Relaxed structures from a DFT study of these cases:
- interstitial N in Ni (Fm-3m); ferromagnetic
- a neutral Ni vacancy in Ni (Fm-3m); ferromagnetic
- N trapped at a vacancy in Ni (Fm-3m); ferromagnetic
- N migration by the interstitial mechanism in Ni (Fm-3m); ferromagnetic

They can include metastable forms, forms that only their symmetry keeps from distorting, and reference structures, such as a clean host or a free molecule. Many lattices were held, and may come from another functional. Learned potentials proposed many of the starting structures, and made any amorphous part.

A supercell (1 N and 108 Ni atoms, net moment 67.2 μB), relaxed in RPBE:
109
Lattice="0 -10.6597 0 -10.6597 0 0 0 0 -10.6597" pbc="T T T"
N -8.882 -8.884 -8.883
Ni -7.024 -8.883 -8.883
Ni -3.553 -8.883 -8.883
Ni -0.082 -8.884 -8.883
Ni -5.315 -7.093 -8.883
Ni -1.79 -7.093 -8.883
Ni -8.883 -7.025 -8.883
Ni -7.092 -5.316 -8.883
Ni -3.553 -5.323 -8.883
Ni -0.013 -5.316 -8.883
Ni -8.883 -3.553 -8.883
Ni -5.322 -3.554 -8.883
Ni -1.784 -3.554 -8.883
Ni -7.092 -1.791 -8.883
Ni -3.553 -1.784 -8.883
Ni -0.014 -1.791 -8.883
Ni -8.883 -0.083 -8.883
Ni -5.316 -0.014 -8.883
Ni -1.79 -0.015 -8.883
Ni -5.315 -8.883 -7.092
Ni -1.79 -8.883 -7.093
Ni -7.07 -7.071 -7.071
Ni -3.553 -7.103 -7.103
Ni -0.035 -7.071 -7.071
Ni -8.883 -5.316 -7.093
Ni -5.32 -5.321 -7.102
Ni -1.786 -5.321 -7.102
Ni -7.102 -3.553 -7.103
Ni -3.553 -3.554 -7.103
Ni -0.004 -3.554 -7.103
Ni -8.883 -1.791 -7.092
Ni -5.32 -1.786 -7.102
Ni -1.786 -1.786 -7.102
Ni -7.07 -0.036 -7.071
Ni -3.553 -0.004 -7.103
Ni -0.035 -0.036 -7.07
Ni -8.883 -8.883 -7.024
Ni -7.092 -8.883 -5.316
Ni -3.553 -8.883 -5.323
Ni -0.013 -8.883 -5.316
Ni -8.883 -7.093 -5.316
Ni -5.32 -7.103 -5.321
Ni -1.786 -7.103 -5.321
Ni -7.102 -5.321 -5.321
Ni -3.553 -5.326 -5.326
Ni -0.004 -5.321 -5.321
Ni -8.883 -3.554 -5.323
Ni -5.326 -3.554 -5.326
Ni -1.78 -3.554 -5.326
Ni -7.102 -1.786 -5.32
Ni -3.553 -1.781 -5.326
Ni -0.004 -1.787 -5.32
Ni -8.883 -0.014 -5.316
Ni -5.32 -0.005 -5.321
Ni -1.786 -0.005 -5.321
Ni -8.883 -8.883 -3.553
Ni -5.322 -8.883 -3.553
Ni -1.783 -8.883 -3.553
Ni -7.102 -7.103 -3.553
Ni -3.553 -7.104 -3.553
Ni -0.004 -7.103 -3.553
Ni -8.883 -5.323 -3.553
Ni -5.326 -5.327 -3.553
Ni -1.78 -5.326 -3.553
Ni -7.103 -3.553 -3.553
Ni -3.553 -3.553 -3.553
Ni -0.003 -3.554 -3.553
Ni -8.883 -1.784 -3.553
Ni -5.326 -1.781 -3.553
Ni -1.78 -1.781 -3.553
Ni -7.102 -0.004 -3.553
Ni -3.553 -0.004 -3.553
Ni -0.004 -0.004 -3.553
Ni -7.092 -8.883 -1.79
Ni -3.553 -8.883 -1.784
Ni -0.014 -8.883 -1.791
Ni -8.883 -7.093 -1.79
Ni -5.32 -7.103 -1.786
Ni -1.786 -7.103 -1.786
Ni -7.102 -5.321 -1.786
Ni -3.553 -5.326 -1.781
Ni -0.004 -5.321 -1.786
Ni -8.883 -3.554 -1.784
Ni -5.326 -3.554 -1.78
Ni -1.78 -3.554 -1.78
Ni -7.102 -1.786 -1.786
Ni -3.553 -1.781 -1.78
Ni -0.004 -1.786 -1.786
Ni -8.883 -0.015 -1.791
Ni -5.32 -0.005 -1.786
Ni -1.786 -0.005 -1.786
Ni -8.883 -8.884 -0.082
Ni -5.316 -8.883 -0.014
Ni -1.79 -8.883 -0.014
Ni -7.07 -7.071 -0.035
Ni -3.553 -7.103 -0.004
Ni -0.035 -7.071 -0.036
Ni -8.883 -5.316 -0.014
Ni -5.321 -5.321 -0.004
Ni -1.786 -5.321 -0.004
Ni -7.102 -3.553 -0.004
Ni -3.553 -3.554 -0.004
Ni -0.004 -3.554 -0.004
Ni -8.883 -1.791 -0.014
Ni -5.32 -1.787 -0.004
Ni -1.786 -1.787 -0.005
Ni -7.07 -0.036 -0.036
Ni -3.553 -0.004 -0.004
Ni -0.035 -0.036 -0.036

A supercell (1 N and 107 Ni atoms, net moment 66.9 μB), relaxed in RPBE:
108
Lattice="0 -10.6597 0 -10.6597 0 0 0 0 -10.6597" pbc="T T T"
Ni -7.1 -8.888 -8.878
Ni -3.56 -8.888 -8.878
Ni -8.853 -7.08 -8.853
Ni -5.33 -7.106 -8.882
Ni -1.807 -7.08 -8.853
Ni -7.102 -5.323 -8.881
Ni -3.558 -5.323 -8.881
Ni 0 -5.318 -8.874
Ni -5.33 -3.553 -8.88
Ni -8.886 -3.544 -8.886
Ni -1.774 -3.544 -8.886
Ni -7.104 -1.783 -8.883
Ni -3.556 -1.783 -8.883
Ni 0 -1.756 -8.901
Ni -8.858 -0.036 -8.858
Ni -5.33 -0.006 -8.88
Ni -1.802 -0.036 -8.858
Ni 0 -8.929 -8.833
Ni -8.878 -8.888 -7.1
Ni -5.33 -8.883 -7.104
Ni -1.782 -8.888 -7.101
Ni -7.101 -7.106 -7.101
Ni -3.559 -7.106 -7.101
Ni 0 -7.099 -7.102
Ni -8.881 -5.323 -7.102
Ni -5.33 -5.328 -7.105
Ni -1.779 -5.323 -7.102
Ni -7.107 -3.553 -7.107
Ni -3.553 -3.553 -7.107
Ni 0 -3.549 -7.106
Ni -8.883 -1.783 -7.104
Ni -5.33 -1.784 -7.104
Ni -1.777 -1.783 -7.105
Ni -7.097 -0.005 -7.097
Ni -3.563 -0.005 -7.097
Ni 0 -0.022 -7.1
Ni -7.104 -8.883 -5.33
Ni -3.556 -8.883 -5.33
Ni 0 -8.886 -5.33
Ni -8.882 -7.106 -5.33
Ni -5.33 -7.106 -5.33
Ni -1.778 -7.106 -5.33
Ni -7.105 -5.328 -5.33
Ni -3.555 -5.328 -5.33
Ni 0 -5.321 -5.33
Ni -8.88 -3.554 -5.33
Ni -5.33 -3.556 -5.33
Ni -1.78 -3.553 -5.33
Ni -7.104 -1.784 -5.33
Ni -3.556 -1.784 -5.33
Ni 0 -1.788 -5.33
Ni -8.88 -0.006 -5.33
Ni -5.33 -0.003 -5.33
Ni -1.779 -0.006 -5.33
Ni -8.878 -8.888 -3.56
Ni -5.33 -8.883 -3.556
Ni -1.782 -8.888 -3.56
Ni -7.101 -7.106 -3.559
Ni -3.559 -7.106 -3.559
Ni 0 -7.099 -3.559
Ni -8.881 -5.323 -3.558
Ni -5.33 -5.328 -3.555
Ni -1.779 -5.323 -3.558
Ni -7.107 -3.553 -3.553
Ni -3.553 -3.553 -3.553
Ni 0 -3.549 -3.554
Ni -8.883 -1.783 -3.556
Ni -5.33 -1.784 -3.556
Ni -1.777 -1.783 -3.556
Ni -7.097 -0.005 -3.563
Ni -3.563 -0.005 -3.563
Ni 0 -0.022 -3.56
Ni -7.1 -8.888 -1.782
Ni -3.56 -8.888 -1.782
Ni 0 -8.929 -1.827
Ni -8.853 -7.08 -1.807
Ni -5.33 -7.106 -1.778
Ni -1.807 -7.08 -1.807
Ni -7.102 -5.323 -1.779
Ni -3.558 -5.323 -1.779
Ni 0 -5.318 -1.786
Ni -5.33 -3.553 -1.78
Ni -8.886 -3.544 -1.774
Ni -1.773 -3.544 -1.774
Ni -7.104 -1.783 -1.777
Ni -3.556 -1.783 -1.777
Ni 0 -1.756 -1.759
Ni -8.858 -0.036 -1.802
Ni -5.33 -0.006 -1.779
Ni -1.802 -0.036 -1.802
Ni -8.834 -8.929 0
Ni -5.33 -8.886 0
Ni -1.827 -8.929 0
N 0 -8.897 0
Ni -7.102 -7.099 0
Ni -3.559 -7.099 0
Ni 0 -7.051 0
Ni -8.874 -5.318 0
Ni -5.33 -5.321 0
Ni -1.786 -5.318 0
Ni -7.106 -3.549 0
Ni -3.554 -3.549 0
Ni 0 -3.537 0
Ni -8.901 -1.756 0
Ni -5.33 -1.788 0
Ni -1.759 -1.756 0
Ni -7.1 -0.022 0
Ni -3.561 -0.022 0
